Relaxed structures: amorphous Ta62Zn38 oxide

A learned potential made each cell by melting and quenching, and DFT then relaxed it at 0 K.

A cell of the glass, with its volume free (O68Ta22Zn13), relaxed in r2SCAN+rVV10:
103
Lattice="10.999 0 0 0 10.999 0 0 0 10.999" pbc="T T T"
Ta 2.701 4.308 0.071
O 2.853 6.328 0.07
O 3.68 2.663 0.399
Ta 8.18 10.342 0.386
O 8.478 4.381 0.618
Ta 10.448 3.957 0.718
Zn 2.367 1.307 1.037
Zn 9.58 7.173 0.965
O 2.945 8.507 0.958
Ta 4.453 9.885 0.952
O 6.32 9.805 1.097
O 10.693 5.705 1.288
O 5.339 6.037 1.329
O 1.101 3.01 1.397
Ta 6.821 4.742 1.382
O 8.591 8.712 1.356
O 6.268 2.82 1.648
Ta 3.714 6.897 1.808
O 3.07 4.899 1.944
O 3.711 0.11 2.177
O 8.411 0.226 2.19
Zn 8.169 2.136 2.204
O 7.748 6.381 2.247
O 9.881 3.089 2.408
Zn 6.886 8.271 2.416
O 4.838 8.349 2.459
O 1.333 0.771 2.765
O 2.785 2.706 3.332
O 7.222 4.211 3.302
Ta 0.549 2.459 3.362
O 2.892 6.645 3.562
O 4.965 1.373 3.854
Ta 2.95 4.543 3.909
Ta 3.104 0.755 3.996
O 0.914 4.309 4.016
O 9.902 9.493 3.958
O 7.652 1.73 4.145
Ta 8.256 5.785 4.091
O 7.025 9.321 4.15
Ta 8.439 10.573 4.085
O 10.253 1.298 4.19
O 4.79 4.237 4.161
O 9.9 6.597 4.191
O 2.447 9.952 4.151
Zn 0.508 10.381 4.242
Ta 6.048 2.747 4.355
Zn 2.952 8.275 4.73
Zn 0.575 6.14 4.831
O 6.981 6.614 5.045
O 1.607 1.721 5.071
O 8.771 4.347 5.378
Zn 9.171 1.985 5.625
Zn 6.268 8.241 5.731
O 2.673 5.053 5.754
O 8.484 0.066 5.907
O 3.576 0.621 5.935
O 1.553 7.381 5.953
O 4.271 7.759 6.07
O 5.748 2.446 6.182
O 0.849 10.403 6.274
Ta 1.535 1.021 6.911
O 0.084 2.264 6.945
Ta 3.255 6.433 7.02
Zn 0.71 8.668 7.136
O 4.708 5.203 7.236
O 8.582 2.643 7.331
Ta 8.653 4.637 7.282
O 8.931 6.552 7.278
O 7.173 8.684 7.385
Ta 4.75 1.358 7.458
Zn 7.638 10.649 7.573
O 5.628 10.791 7.818
O 2.962 1.581 8.132
O 7.004 4.589 8.114
O 10.13 4.351 8.391
O 10.172 8.926 8.35
O 1.809 6.622 8.474
Ta 9.944 1.969 8.614
O 2.043 9.306 8.599
O 0.479 0.627 8.677
O 4.175 7.059 8.726
Ta 8.626 7.866 8.671
O 8.787 0.58 8.77
O 5.485 2.342 8.936
Zn 5.814 8.783 8.882
Ta 5.517 5.388 8.998
Zn 0.144 5.869 9.22
O 6.663 6.861 9.342
O 3.737 4.557 9.567
O 7.74 9.274 9.799
Ta 2.7 7.965 9.86
Ta 0.567 10.062 9.946
O 9.496 6.783 9.958
O 4.371 9.022 10.123
O 0.954 4.399 10.341
O 9.981 2.571 10.398
O 0.845 8.234 10.525
O 6.029 4.223 10.608
O 4.703 0.451 10.826
Ta 5.622 2.083 10.818
O 10.034 10.523 10.944
O 7.243 1.081 10.954
O 1.866 10.825 10.957

A cell of the glass, with its volume free (O68Ta22Zn13), relaxed in r2SCAN+rVV10:
103
Lattice="10.9713 0 0 0 10.9713 0 0 0 10.9713" pbc="T T T"
O 4.439 10.434 -0.001
O 3.793 7.58 0.214
Zn 3.508 5.566 0.319
O 7.599 7.163 0.325
O 1.018 1.287 0.353
O 3.043 3.285 0.505
Ta 7.334 5.275 0.531
Ta 3.283 1.176 0.715
O 9.118 1.862 0.667
O 9.477 5.228 0.704
Zn 7.029 1.744 1.049
O 4.976 1.664 1.272
O 1.76 5.505 1.408
O 2.492 10.359 1.355
Ta 3.866 8.93 1.533
Ta 10.722 1.82 1.562
O 6.906 3.7 1.641
Ta 0.108 6.525 1.713
O 5.755 8.894 1.824
O 0.861 8.134 1.966
Ta 7.531 8.234 1.98
O 8.455 9.865 2.053
O 0.38 3.467 2.207
O 9.336 7.381 2.214
Ta 2.327 3.776 2.292
O 4.242 4.779 2.335
O 7.086 6.001 2.409
Zn 0.887 9.965 2.384
O 2.493 1.883 2.468
O 10.465 0.305 2.655
O 7.048 0.827 2.805
O 3.357 7.991 3.003
Zn 5.256 1.252 3.225
Ta 5.851 4.54 3.203
O 4.051 10.77 3.388
O 10.633 5.799 3.452
Ta 8.524 0.003 3.654
Ta 8.824 6.356 3.916
O 7.591 7.948 3.854
O 9.037 1.839 4.017
O 5.443 2.966 4.137
O 2.413 4.251 4.156
O 1.481 10.123 4.241
O 8.196 4.517 4.285
O 5.765 5.757 4.674
Zn 2.841 7.636 4.746
O 9.756 9.999 4.893
Ta 3.065 10.95 4.97
O 2.424 1.761 5.192
O 0.007 3.571 5.16
O 7.204 10.675 5.204
Ta 9.196 3.208 5.325
O 0.986 7.766 5.477
O 9.257 6.796 5.614
O 4.043 9.298 5.601
Ta 0.343 9.481 5.825
Ta 1.955 3.475 5.851
O 4.726 0.763 5.957
O 3.692 6.507 6.041
Zn 5.118 2.696 6.086
O 7.168 2.667 6.387
Ta 5.648 6.528 6.43
O 6.383 8.228 6.43
Ta 5.685 10.057 6.383
O 9.688 1.564 6.508
Zn 10.821 6.346 6.536
O 1.853 10.403 6.68
Zn 8.015 0.766 6.794
O 3.632 3.817 6.784
O 1.372 5.198 6.828
O 9.297 4.022 7.195
O 6.812 5.3 7.195
O 1.152 2.53 7.437
O 10.549 9.153 7.533
Ta 2.863 5.989 7.814
O 6.751 10.847 7.858
Ta 10.378 2.483 8.123
Ta 7.262 3.602 8.115
Zn 2.748 9.339 8.121
O 4.551 9.906 8.093
O 4.736 6.643 8.199
O 1.937 7.503 8.29
O 10.151 6.726 8.396
O 5.632 3.12 8.793
O 8.422 2.288 8.858
O 10.531 0.889 9.08
Ta 10.911 8.511 9.319
Zn 3.764 3.217 9.393
O 2.976 4.991 9.402
Zn 1.418 0.607 9.455
O 10.866 3.902 9.475
O 8.039 4.888 9.61
O 1.441 9.641 9.579
Ta 5.792 10.372 9.628
O 3.172 1.384 9.721
Ta 9.921 5.437 9.781
O 6.433 8.721 9.771
Zn 5.38 7.169 9.961
Zn 8.981 0.356 10.202
O 9.649 9.458 10.185
O 7.079 0.467 10.527
O 0.02 6.922 10.645
O 5.582 5.423 10.845

A cell of the glass, with its volume free (O68Ta22Zn13), relaxed in r2SCAN+rVV10:
103
Lattice="10.8432 0 0 0 10.8432 0 0 0 10.8432" pbc="T T T"
O 7.343 0.709 0.088
O 6.74 8.138 0.12
O 3.876 4.174 0.248
Zn 8.436 9.139 0.164
O 10.268 4.748 0.26
Ta 2.149 8.305 0.272
Ta 9.138 1.594 0.36
O 1.988 10.271 0.415
Ta 6.069 4.231 0.479
O 0.293 1.082 0.57
O 7.833 3.202 0.779
O 4.932 10.256 0.807
O 7.546 5.603 0.967
O 0.369 7.944 0.984
O 5.297 2.229 1.488
O 2.392 2.373 1.62
O 9.942 2.716 1.814
Ta 9.175 4.582 1.778
O 3.207 8.202 1.781
Ta 1.583 0.671 2.122
O 8.603 8.791 2.119
Ta 3.526 3.797 2.186
O 5.364 4.574 2.224
Zn 7.421 7.147 2.258
O 9.558 6.393 2.422
O 0.472 9.934 2.61
O 2.497 5.255 2.69
O 5.694 7.876 2.715
Ta 4.749 9.516 2.712
O 3.177 0.025 2.83
Ta 10.452 8.272 2.802
O 8.564 0.952 2.867
Zn 6.706 1.843 2.925
O 6.157 10.596 3.287
O 8.065 3.602 3.371
O 0.615 1.569 3.589
O 10.246 4.269 3.622
Zn 2.897 7.212 3.568
Zn 7.983 10.005 3.596
Ta 9.706 2.195 3.823
Zn 0.93 5.317 3.844
O 0.934 7.318 3.785
O 3.758 2.981 3.878
O 7.344 6.05 4.06
O 3.856 8.825 4.283
Zn 5.665 6.932 4.526
O 9.588 9.095 4.509
O 6.364 2.103 4.766
Ta 8.447 4.874 4.975
O 3.952 6.234 5.009
Ta 4.721 2.478 5.417
Zn 2.958 10.052 5.355
O 9.542 0.77 5.532
O 6.62 8.232 5.524
O 9.275 3.077 5.574
O 1.17 10.408 5.584
O 1.571 5.293 5.726
O 9.805 6.045 5.691
O 3.983 0.773 5.881
O 5.279 4.285 6.066
Ta 10.377 9.87 6.125
O 2.999 3.317 6.454
Ta 3.468 5.163 6.491
O 7.565 4.738 6.625
O 6.53 10.707 6.603
O 0.59 8.201 6.79
Ta 0.417 6.341 6.862
Ta 7.069 8.908 7.137
Ta 9.542 1.94 7.232
O 8.9 8.988 7.204
O 3.686 9.575 7.252
O 5.282 2.183 7.419
O 0.142 3.047 7.536
Ta 4.911 0.161 7.598
O 2.502 6.413 7.749
O 7.805 2.437 7.779
O 10.329 0.226 7.856
Zn 2.089 2.592 7.936
Ta 6.386 3.762 7.85
Zn 2.483 8.385 8.024
O 4.564 5.008 8.207
O 6.718 7.275 8.187
O 10.678 5.741 8.493
O 5.987 9.709 8.707
O 1.738 1.058 8.917
O 2.154 4.142 9.19
O 7.272 4.761 9.308
O 4.364 0.727 9.365
Zn 0.134 3.945 9.42
O 1.131 8.986 9.352
O 9.654 2.304 9.591
Ta 3.379 5.492 9.751
Ta 7.285 6.652 9.842
O 3.588 7.825 9.807
Ta 0.589 10.792 9.767
O 5.807 2.875 9.853
O 9.001 7.372 10.015
Zn 5.139 8.855 10.219
Zn 10.68 6.549 10.401
O 9.519 10.553 10.413
O 5.371 5.909 10.484
O 1.852 6.349 10.6
Ta 5.523 1.098 10.82

A cell of the glass, with its volume free (O68Ta22Zn13), relaxed in r2SCAN+rVV10:
103
Lattice="11.0224 0 0 0 11.0224 0 0 0 11.0224" pbc="T T T"
Zn 5.235 2.784 0.002
O 10.125 9.531 0.412
Zn 3.204 10.927 0.416
O 1.406 0.779 0.642
O 9.46 1.414 0.672
Zn 6.342 0.105 0.898
Ta 10.885 7.805 0.919
O 2.358 4.909 1.009
O 3.795 1.775 1.145
Ta 10.78 0.086 1.182
O 6.741 2.009 1.185
O 5.118 4.256 1.3
O 8.926 4.851 1.325
Zn 4.038 5.851 1.271
Zn 5.875 8.061 1.294
Ta 2.323 2.892 1.351
Ta 8.228 3.088 1.709
O 1.168 9.054 1.767
O 6.408 9.725 2.05
O 3.961 7.486 2.313
O 3.47 10.217 2.284
O 0.83 2.506 2.518
O 10.264 7.119 2.548
O 6.857 7.071 2.592
Zn 8.393 6.086 2.785
Ta 2.668 8.61 2.948
O 3.151 3.657 2.984
O 7.18 4.014 3.02
O 10.485 10.837 2.957
O 9.296 2.459 3.137
Ta 5.243 3.744 3.157
O 1.643 6.914 3.409
Zn 4.451 0.381 3.457
Zn 7.047 8.664 3.634
O 5.296 2.04 3.759
O 10.905 4.792 3.88
Zn 2.734 5.29 3.995
Ta 10.865 2.911 4.13
O 4.75 5.116 4.377
O 8.348 9.877 4.442
Ta 10.999 6.651 4.526
O 2.877 0.712 4.647
O 8.962 6.63 4.69
O 0.015 8.641 4.839
O 3.108 8.945 4.785
Ta 10.097 10.269 4.848
O 5.445 10.363 4.812
O 0.045 1.038 5.059
O 7.866 1.596 5.216
O 6.196 7.955 5.363
O 1.352 3.121 5.463
O 1.706 5.866 5.596
Zn 7.067 10.96 5.622
O 7.474 4.751 5.843
Zn 5.701 6.005 5.782
O 9.811 3.368 5.895
Ta 4.672 8.982 5.873
Ta 1.887 1.307 5.977
Ta 7.956 2.94 6.399
O 10.501 6.176 6.432
Ta 8.547 6.259 6.642
O 4.136 7.15 6.551
O 9.711 10.449 6.684
Zn 0.166 4.331 6.839
O 6.079 2.645 6.99
O 3.936 4.623 7.11
Ta 2.719 6.063 7.223
O 8.523 8.037 7.168
O 1.418 10.83 7.162
O 3.092 2.025 7.252
O 1.897 7.897 7.543
O 4.584 10.067 7.454
O 7.203 10.532 7.532
O 6.602 6.195 7.646
Ta 4.573 2.941 8.009
O 8.54 2.334 8.121
O 1.36 4.874 8.187
Ta 8.869 9.6 8.245
O 9.01 5.29 8.328
Ta 1.276 9.39 8.353
O 10.597 8.798 8.77
O 5.239 8.132 8.863
Ta 5.856 9.941 8.983
O 3.191 6.213 9.231
O 9.671 0.142 9.306
Ta 5.637 6.177 9.275
O 4.76 1.794 9.445
O 5.106 4.328 9.387
O 7.546 9.105 9.545
Ta 8.533 1.522 9.821
O 2.287 9.54 9.923
O 6.996 0.552 9.993
Zn 3.496 8.072 10.111
Ta 1.621 5.074 10.161
O 10.833 4.668 10.344
Ta 8.983 5.269 10.278
O 7.151 5.943 10.287
O 2.094 3.218 10.411
O 8.304 3.362 10.576
O 4.868 10.245 10.593
O 9.539 6.987 10.834
O 1.214 6.916 10.936
O 4.882 7.032 11.006
